Relaxed crystal structures

K4BaO3 (Cm), relaxed in r2SCAN:
{"group": "Im", "cell": {"a": 13.635, "b": 4.241, "c": 6.509, "beta": 91.8}, "sites": [["Ba", "2a", 0.167, 0, 0.25], ["K", "2a", 0.1242, 0, 0.7488], ["K", "2a", 0.8041, 0, 0.2597], ["K", "2a", 0.4318, 0, 0.312], ["K", "2a", 0.471, 0, 0.8033], ["O", "2a", -0.0018, 0, 0.0548], ["O", "2a", 0.2966, 0, -0.0085], ["O", "2a", 0.6451, 0, 0.9922]]}

K4Tl2O3 (C2/m), relaxed in r2SCAN:
{"group": "I2/m", "cell": {"a": 17.387, "b": 3.733, "c": 6.479, "beta": 100.9}, "sites": [["Tl", "4i", 0.1306, 0, -0.0355], ["K", "4i", 0.2014, 0, 0.5323], ["K", "4i", 0.4738, 0, 0.2168], ["O", "2a", 0, 0, 0], ["O", "4i", 0.3732, 0, 0.7871]]}

Rb2K4O3 (Immm), relaxed in r2SCAN:
{"group": "Immm", "cell": {"a": 4.592, "b": 4.601, "c": 19.513}, "sites": [["K", "4j", 0.5, 0, 0.0837], ["K", "4j", 0.5, 0, 0.2484], ["Rb", "4j", 0.5, 0, 0.4144], ["O", "2a", 0, 0, 0], ["O", "4i", 0, 0, 0.3303]]}

Rb2K4O3 (C2/m), relaxed in HSE06:
{"group": "I2/m", "cell": {"a": 13.923, "b": 4.597, "c": 6.534, "beta": 90.26}, "sites": [["Rb", "4i", 0.1631, 0, 0.2617], ["K", "4i", 0.1678, 0, 0.7611], ["K", "4i", 0.5045, 0, 0.251], ["O", "2a", 0, 0, 0], ["O", "4i", 0.3371, 0, 0.9821]]}

Rb2K4O3 (I4/mmm), relaxed in r2SCAN:
{"group": "I4/mmm", "cell": {"a": 4.603, "c": 19.444}, "sites": [["Rb", "4d", 0, 0.5, 0.25], ["K", "8g", 0, 0.5, 0.081], ["O", "2a", 0, 0, 0], ["O", "4e", 0, 0, 0.3387]]}

Rb2K4O3 (P-3m1), relaxed in r2SCAN:
{"group": "P-3m1", "cell": {"a": 4.557, "c": 11.473}, "sites": [["Rb", "2d", "1/3", "2/3", 0.5923], ["K", "2d", "1/3", "2/3", 0.0788], ["K", "2c", 0, 0, 0.2369], ["O", "1a", 0, 0, 0], ["O", "2d", "1/3", "2/3", 0.3167]]}
